Relaxed structures from a DFT study of an ordered monolayer of the phosphonic acid C4H11O3P (R-PO(OH)2 → RPO3H* + H*, R = butyl, H* on a surface anion) on bare monoclinic WO3(001)

They can include metastable forms, forms that only their symmetry keeps from distorting, and reference structures, such as a clean host or a free molecule. Many lattices were held, and may come from another functional. Learned potentials proposed many of the starting structures, and made any amorphous part.

A slab (8 C, 22 H, 54 O, 2 P and 16 W atoms), relaxed in rev-vdW-DF2 with the first 32 atoms held:
102
Lattice="5.1873 5.2081 0 -5.2289 5.2081 0 0 0 42" pbc="T T F"
O -1.098 1.441 1.007
O -0.805 6.32 1
O -2.29 4.812 2.746
O 2.88 4.854 2.699
W -1.08 6.256 2.661
W 4.048 6.331 2.661
O -4.856 5.127 2.781
O -2.564 7.489 2.782
O 0.109 2.528 3.24
O 0.368 5.108 3.168
O 2.628 7.508 3.171
O 0.051 7.768 3.194
W 1.564 3.659 3.407
W -3.744 3.763 3.408
O 4.067 5.947 4.964
O -1.424 6.228 4.975
O 1.916 3.687 5.095
O -3.694 4.072 5.104
W -1.072 1.102 6.664
O 0.459 2.131 6.727
O -2.209 2.538 6.728
O 0.05 4.708 6.725
W -1.014 6.202 6.665
O 0.395 7.387 6.666
O 2.626 5.152 7.223
O -2.19 7.699 7.233
O -0.018 9.959 7.222
W 1.601 3.622 7.293
W -3.709 3.694 7.293
O -2.533 5.107 7.284
O -0.984 1.367 8.868
O -0.675 6.237 8.857
O 1.202 3.572 9.012
O 1.501 8.456 9
O 3.137 4.637 10.539
O -2.027 4.596 10.623
W 4.219 6.15 10.593
W -1.022 6.172 10.598
O -4.625 5.13 10.654
O -2.557 7.241 10.656
O 0.568 5.154 11.091
O 2.666 7.22 11.096
O 0.02 7.746 11.126
O 0.084 2.493 11.202
W 1.588 3.586 11.151
W 1.595 8.752 11.153
O 4.2 5.804 12.764
O -1.273 6.059 12.784
O 2.01 3.6 12.871
O -3.495 3.888 12.886
O 0.648 7.159 14.445
W -0.875 0.924 14.506
O 0.704 1.916 14.504
W -0.86 6.075 14.512
O -1.945 2.465 14.582
O 0.148 4.502 14.598
W -3.514 3.53 15.034
W 1.765 3.485 15.031
O 2.738 5.082 15.024
O -1.929 7.654 14.952
O 0.096 9.735 14.951
O -2.437 5.052 15.102
O -0.711 1.169 16.672
O -0.543 6.186 16.671
O 1.433 3.363 16.772
O 1.646 8.329 16.761
H 0.299 3.759 17.46
H 2.057 7.203 17.465
H 3.407 3.74 17.938
H -3.171 5.088 17.948
O -0.564 4.042 18.033
P -0.885 5.59 18.019
P 3.893 6.032 18.024
O 2.346 6.357 18.056
H -2.879 6.81 18.223
H -0.103 9.255 18.214
C 4.112 4.335 18.545
C -2.58 5.799 18.551
H -0.601 2.649 18.945
H 0.944 6.285 18.94
O -0.592 1.67 19.166
O -0.034 6.28 19.165
H -3.181 3.469 19.948
H 1.802 3.65 19.948
C 3.925 4.074 20.051
C -2.827 5.605 20.059
H -0.968 8.249 20.242
H -3.868 5.912 20.255
H -1.546 3.905 20.468
H 2.185 5.301 20.458
C -2.61 4.181 20.574
C 2.497 4.248 20.569
H 4.601 4.731 20.625
H -2.185 6.298 20.628
C 2.361 3.849 22.038
C -3.01 4.026 22.04
H 2.635 2.793 22.194
H -4.077 4.256 22.192
H -2.835 2.999 22.397
H 1.329 3.985 22.397
H 3.022 4.461 22.675
H -2.428 4.707 22.682

A slab (8 C, 22 H, 54 O, 2 P and 16 W atoms), relaxed in rev-vdW-DF2 with the first 32 atoms held:
102
Lattice="5.1873 5.2081 0 -5.2289 5.2081 0 0 0 42" pbc="T T F"
O -1.098 1.441 1.007
O -0.805 6.32 1
O -2.29 4.812 2.746
O 2.88 4.854 2.699
W -1.08 6.256 2.661
W 4.048 6.331 2.661
O -4.856 5.127 2.781
O -2.564 7.489 2.782
O 0.109 2.528 3.24
O 0.368 5.108 3.168
O 2.628 7.508 3.171
O 0.051 7.768 3.194
W 1.564 3.659 3.407
W -3.744 3.763 3.408
O 4.067 5.947 4.964
O -1.424 6.228 4.975
O 1.916 3.687 5.095
O -3.694 4.072 5.104
W -1.072 1.102 6.664
O 0.459 2.131 6.727
O -2.209 2.538 6.728
O 0.05 4.708 6.725
W -1.014 6.202 6.665
O 0.395 7.387 6.666
O 2.626 5.152 7.223
O -2.19 7.699 7.233
O -0.018 9.959 7.222
W 1.601 3.622 7.293
W -3.709 3.694 7.293
O -2.533 5.107 7.284
O -0.984 1.367 8.868
O -0.675 6.237 8.857
O 1.193 3.583 9.011
O 1.505 8.475 9.003
O 3.128 4.632 10.542
W 4.207 6.147 10.593
W -1.025 6.21 10.6
O -2.573 7.25 10.636
O -2.026 4.617 10.668
O -4.63 5.137 10.692
W 1.564 3.595 11.146
O 0.555 5.165 11.11
O 2.649 7.214 11.054
O 0.014 7.764 11.106
O 0.064 2.503 11.19
W 1.611 8.763 11.161
O 4.149 5.844 12.753
O -1.29 6.176 12.814
O 1.979 3.578 12.869
O -3.462 3.807 12.903
O 0.657 1.913 14.5
W 4.326 6.005 14.515
O 0.05 4.533 14.579
W -0.979 6.187 14.561
O 0.626 7.139 14.588
O -1.945 2.432 14.725
O 0.081 9.666 14.823
W 1.585 3.55 14.999
O 2.674 5.076 14.972
O -2.013 7.69 15.009
W -3.452 3.465 15.079
O -2.505 5.072 15.064
O -0.674 0.928 16.622
O 1.303 3.418 16.758
O -0.629 6.067 16.757
O 1.653 8.493 16.851
H 2.488 2.897 17.557
H -2.721 4.609 17.71
H 2.089 7.242 17.709
H 0.15 3.058 17.756
P -1.09 1.278 18.033
P -1.355 6.38 18.053
O -1.96 7.824 18.153
O -2.549 5.374 18.33
O 2.543 6.513 18.262
O -0.581 2.727 18.385
H 0.205 9.864 18.62
H 0.981 4.726 19.173
C 4.733 5.277 19.202
H 0.422 7.214 19.348
H 3.89 4.623 19.475
C -0.32 6.418 19.526
C 0.36 5.132 19.987
H 1.011 1.372 20.123
H -0.402 4.37 20.222
H -0.998 6.796 20.314
C 0.246 0.643 20.439
H -3.645 4.169 20.59
H 2.469 3.596 20.93
H 2.023 6.118 20.947
H -0.476 1.196 21.067
C 1.244 5.38 21.212
C -4.316 4.742 21.257
H 0.102 9.24 21.613
C 1.89 4.094 21.727
H 0.64 5.841 22.017
H 1.125 3.377 22.069
H -2.717 5.961 22.1
C -3.516 5.281 22.442
H 2.57 4.288 22.572
H -3.043 4.467 23.012
H -4.158 5.849 23.135

A slab (8 C, 22 H, 54 O, 2 P and 16 W atoms), relaxed in rev-vdW-DF2 with the first 32 atoms held:
102
Lattice="5.1873 5.2081 0 -5.2289 5.2081 0 0 0 42" pbc="T T F"
O -1.098 1.441 1.007
O -0.805 6.32 1
O -2.29 4.812 2.746
O 2.88 4.854 2.699
W -1.08 6.256 2.661
W 4.048 6.331 2.661
O -4.856 5.127 2.781
O -2.564 7.489 2.782
O 0.109 2.528 3.24
O 0.368 5.108 3.168
O 2.628 7.508 3.171
O 0.051 7.768 3.194
W 1.564 3.659 3.407
W -3.744 3.763 3.408
O 4.067 5.947 4.964
O -1.424 6.228 4.975
O 1.916 3.687 5.095
O -3.694 4.072 5.104
W -1.072 1.102 6.664
O 0.459 2.131 6.727
O -2.209 2.538 6.728
O 0.05 4.708 6.725
W -1.014 6.202 6.665
O 0.395 7.387 6.666
O 2.626 5.152 7.223
O -2.19 7.699 7.233
O -0.018 9.959 7.222
W 1.601 3.622 7.293
W -3.709 3.694 7.293
O -2.533 5.107 7.284
O -0.984 1.367 8.868
O -0.675 6.237 8.857
O 1.193 3.582 9.011
O 1.502 8.475 9.003
O 3.126 4.632 10.543
W -1.027 6.203 10.598
W 4.203 6.15 10.594
O -2.574 7.249 10.64
O -2.03 4.616 10.666
O -4.633 5.136 10.697
O 2.646 7.214 11.05
W 1.565 3.594 11.148
O 0.553 5.164 11.11
O 0.01 7.761 11.111
O 0.063 2.503 11.191
W 1.602 8.761 11.163
O 4.141 5.848 12.754
O -1.294 6.167 12.821
O 1.979 3.58 12.872
O -3.462 3.799 12.906
O 0.657 1.913 14.496
W 4.332 6.013 14.515
O 0.048 4.527 14.586
W -0.987 6.174 14.567
O 0.62 7.132 14.595
O -1.95 2.429 14.733
O 0.076 9.664 14.818
W 1.593 3.556 15.006
O 2.672 5.077 14.979
O -2.017 7.684 15.014
W -3.465 3.457 15.083
O -2.512 5.065 15.07
O -0.666 0.923 16.622
O 1.304 3.414 16.763
O -0.636 6.058 16.764
O 1.64 8.489 16.856
H 2.485 2.879 17.568
H -2.725 4.592 17.717
H 2.088 7.235 17.705
H 0.152 3.049 17.762
P -1.089 1.268 18.032
P -1.357 6.362 18.065
O -1.972 7.802 18.171
O -2.541 5.346 18.347
O 2.544 6.504 18.253
O -0.577 2.715 18.392
H 0.195 9.846 18.61
H 0.991 4.717 19.169
C 4.727 5.259 19.195
H 0.425 7.201 19.351
H 3.882 4.608 19.466
C -0.314 6.402 19.532
C 0.372 5.117 19.987
H 1.012 1.342 20.123
H -0.387 4.353 20.222
H -0.988 6.778 20.325
C 0.246 0.613 20.435
H -3.653 4.132 20.567
H 2.485 3.581 20.914
H 2.036 6.103 20.947
H -0.473 1.164 21.069
C -4.318 4.703 21.241
C 1.26 5.362 21.21
H 0.098 9.203 21.597
C 1.911 4.074 21.717
H 0.658 5.817 22.02
H 1.149 3.355 22.06
H -2.708 5.908 22.082
C -3.509 5.231 22.425
H 2.596 4.266 22.558
H -3.037 4.412 22.988
H -4.143 5.799 23.125

A slab (4 C, 11 H, 51 O, 1 P and 16 W atoms), relaxed in rev-vdW-DF2 with the first 32 atoms held:
83
Lattice="5.1873 5.2081 0 -5.2289 5.2081 0 0 0 42" pbc="T T F"
O -1.098 1.441 1.007
O -0.805 6.32 1
O -2.29 4.812 2.746
O 2.88 4.854 2.699
W -1.08 6.256 2.661
W 4.048 6.331 2.661
O -4.856 5.127 2.781
O -2.564 7.489 2.782
O 0.109 2.528 3.24
O 0.368 5.108 3.168
O 2.628 7.508 3.171
O 0.051 7.768 3.194
W 1.564 3.659 3.407
W -3.744 3.763 3.408
O 4.067 5.947 4.964
O -1.424 6.228 4.975
O 1.916 3.687 5.095
O -3.694 4.072 5.104
W -1.072 1.102 6.664
O 0.459 2.131 6.727
O -2.209 2.538 6.728
O 0.05 4.708 6.725
W -1.014 6.202 6.665
O 0.395 7.387 6.666
O 2.626 5.152 7.223
O -2.19 7.699 7.233
O -0.018 9.959 7.222
W 1.601 3.622 7.293
W -3.709 3.694 7.293
O -2.533 5.107 7.284
O -0.984 1.367 8.868
O -0.675 6.237 8.857
O 1.205 3.574 9.014
O 1.516 8.445 8.999
O -2.024 4.6 10.633
O 3.127 4.642 10.557
O -4.619 5.109 10.622
W 4.243 6.132 10.576
W -1.018 6.179 10.6
O -2.548 7.255 10.662
O 0.554 5.143 11.113
O 2.696 7.214 11.134
O 0.039 7.734 11.131
O 0.094 2.467 11.211
W 1.586 3.583 11.182
W 1.622 8.736 11.17
O 4.261 5.699 12.74
O -1.322 6.098 12.799
O 1.977 3.594 12.905
O -3.5 3.895 12.897
W 4.255 6.094 14.445
W -1.041 6.229 14.549
O 0.068 7.736 14.509
O 0.08 2.439 14.592
O 0.527 5.093 14.603
O 2.702 7.187 14.614
O -2.575 7.251 14.988
W 1.581 3.625 15.129
O -2.04 4.622 15.063
O -4.69 5.093 15.079
W 1.644 8.725 15.099
O 3.147 4.694 15.182
O -0.714 6.356 16.648
O 1.216 3.593 16.838
O 1.546 8.371 16.803
H -0.764 1.514 17.318
H -3.505 6.297 17.29
H 4.428 5.029 17.9
H 0.175 4.164 17.959
P -0.682 6.151 18.148
H 0.976 7.551 18.071
C -0.749 0.876 18.224
H -3.334 4.91 18.367
C -3.442 6.006 18.351
O -0.497 4.64 18.546
H 3.504 6.285 18.772
O 0.51 6.979 18.764
H -2.244 7.758 18.87
C -2.195 6.658 18.961
C 0.49 1.195 19.064
H 0.504 2.273 19.3
H 0.429 0.671 20.034
H -2.085 6.42 20.034

A slab (4 C, 11 H, 51 O, 1 P and 16 W atoms), relaxed in rev-vdW-DF2 with the first 32 atoms held:
83
Lattice="5.1873 5.2081 0 -5.2289 5.2081 0 0 0 42" pbc="T T F"
O -1.098 1.441 1.007
O -0.805 6.32 1
O -2.29 4.812 2.746
O 2.88 4.854 2.699
W -1.08 6.256 2.661
W 4.048 6.331 2.661
O -4.856 5.127 2.781
O -2.564 7.489 2.782
O 0.109 2.528 3.24
O 0.368 5.108 3.168
O 2.628 7.508 3.171
O 0.051 7.768 3.194
W 1.564 3.659 3.407
W -3.744 3.763 3.408
O 4.067 5.947 4.964
O -1.424 6.228 4.975
O 1.916 3.687 5.095
O -3.694 4.072 5.104
W -1.072 1.102 6.664
O 0.459 2.131 6.727
O -2.209 2.538 6.728
O 0.05 4.708 6.725
W -1.014 6.202 6.665
O 0.395 7.387 6.666
O 2.626 5.152 7.223
O -2.19 7.699 7.233
O -0.018 9.959 7.222
W 1.601 3.622 7.293
W -3.709 3.694 7.293
O -2.533 5.107 7.284
O -0.984 1.367 8.868
O -0.675 6.237 8.857
O 1.192 3.594 9.012
O 1.501 8.462 9.003
O -2.05 4.614 10.641
O 3.113 4.658 10.561
W -1.054 6.196 10.58
W 4.222 6.158 10.597
O -2.571 7.272 10.616
O -4.64 5.123 10.67
O 0.525 5.161 11.135
O 2.667 7.227 11.112
O 0.011 7.743 11.131
O 0.078 2.492 11.206
W 1.568 3.615 11.171
W 1.589 8.748 11.182
O 4.207 5.787 12.793
O -1.41 6.14 12.751
O 1.993 3.59 12.886
O -3.509 3.864 12.916
O 0.649 1.962 14.516
W 4.333 6.049 14.546
W -1.011 6.145 14.454
O -1.995 2.413 14.609
O 0.084 4.593 14.621
O 0.538 7.161 14.598
O 0.13 9.732 14.984
W -3.462 3.459 15.136
W 1.626 3.541 15.102
O 2.728 5.05 15.051
O -2.019 7.613 15.082
O -2.407 5.032 15.198
O -0.734 1.168 16.646
O 1.276 3.449 16.808
O 1.685 8.298 16.844
H -0.372 6.307 17.311
H -0.831 8.79 17.283
H -2.068 6.296 17.887
H 2.263 7.252 17.966
P -0.934 1.195 18.146
H 0.458 2.862 18.071
C -1.015 6.315 18.215
C -1.116 8.851 18.347
H 3.018 3.748 18.37
O 2.743 6.581 18.549
O -0.108 2.389 18.763
H -0.807 5.382 18.761
H -4.549 4.843 18.857
C 4.767 4.89 18.955
C -0.709 7.555 19.057
H 0.368 7.578 19.295
H 4.535 4.999 20.029
H -1.235 7.487 20.026

A slab (4 C, 11 H, 51 O, 1 P and 16 W atoms), relaxed in rev-vdW-DF2 with the first 32 atoms held:
83
Lattice="5.1873 5.2081 0 -5.2289 5.2081 0 0 0 42" pbc="T T F"
O -1.098 1.441 1.007
O -0.805 6.32 1
O -2.29 4.812 2.746
O 2.88 4.854 2.699
W -1.08 6.256 2.661
W 4.048 6.331 2.661
O -4.856 5.127 2.781
O -2.564 7.489 2.782
O 0.109 2.528 3.24
O 0.368 5.108 3.168
O 2.628 7.508 3.171
O 0.051 7.768 3.194
W 1.564 3.659 3.407
W -3.744 3.763 3.408
O 4.067 5.947 4.964
O -1.424 6.228 4.975
O 1.916 3.687 5.095
O -3.694 4.072 5.104
W -1.072 1.102 6.664
O 0.459 2.131 6.727
O -2.209 2.538 6.728
O 0.05 4.708 6.725
W -1.014 6.202 6.665
O 0.395 7.387 6.666
O 2.626 5.152 7.223
O -2.19 7.699 7.233
O -0.018 9.959 7.222
W 1.601 3.622 7.293
W -3.709 3.694 7.293
O -2.533 5.107 7.284
O -0.984 1.367 8.868
O -0.675 6.237 8.857
O 1.214 3.595 9.015
O 1.501 8.449 9
W -0.942 0.962 10.599
O -2.045 4.604 10.619
O 3.13 4.664 10.598
O -4.628 5.124 10.636
W -1.047 6.176 10.581
O -2.559 7.268 10.648
O 0.538 5.162 11.127
O 2.677 7.232 11.133
O 0.013 7.737 11.141
O 0.087 2.504 11.185
W 1.592 3.618 11.185
W 1.585 8.74 11.172
O 4.299 5.823 12.791
O -1.39 6.064 12.754
O 1.964 3.583 12.91
O -3.535 3.906 12.9
W -0.86 0.921 14.543
O -1.992 2.453 14.512
W -1.004 6.135 14.458
O 0.546 7.173 14.508
O 0.674 1.996 14.643
O 0.108 4.609 14.78
O 2.752 5.076 14.984
O 0.13 9.783 15.035
O -1.973 7.62 15.072
W 1.679 8.689 15.088
W 1.674 3.57 15.168
O -2.412 5.034 15.183
O -0.906 1.28 16.649
O 1.681 8.23 16.771
O 1.557 3.533 16.911
H -3.586 6.181 17.429
H -1.064 6.494 17.533
H 2.906 4.159 17.811
H 2.316 7.411 17.991
P 4.025 6.053 18.079
O 3.74 4.51 18.245
H -1.102 4.817 18.153
H -3.725 4.718 18.41
C -3.662 5.816 18.467
C -1.124 5.88 18.45
O 2.801 6.844 18.679
H -0.215 6.088 19.037
C 0.28 1.17 19.089
H 0.339 2.27 19.163
C -2.397 6.222 19.229
H -2.418 7.308 19.433
H 0.095 0.773 20.102
H -2.381 5.72 20.214
